Relaxed structures from a DFT study of gaseous TaF4Cl; name: chlorotetrafluorotantalum

They can include metastable forms and fragments. An ion may have rearranged or come apart. Learned potentials proposed many of the starting structures.

The cation of TaF4Cl (1 Cl, 4 F and 1 Ta atoms, charge +1, doublet), relaxed in ωB97X-D3(BJ):
6
pbc="F F F"
Ta -0.017 -0.026 -0.324
F -0.202 -0.058 -2.121
F 1.672 0.623 -0.163
F -1.407 1.063 0.131
F -0.182 -1.788 0.08
Cl 0.137 0.186 2.397

The anion of TaF4Cl (1 Cl, 4 F and 1 Ta atoms, charge -1, doublet), relaxed in ωB97X-D3(BJ):
6
pbc="F F F"
Ta -0.083 0.01 -0.015
F -1.397 0.787 1.114
F 0.968 0.876 -1.369
F -1.517 -0.323 -1.334
F 0.425 -1.842 -0.09
Cl 1.605 0.492 1.695
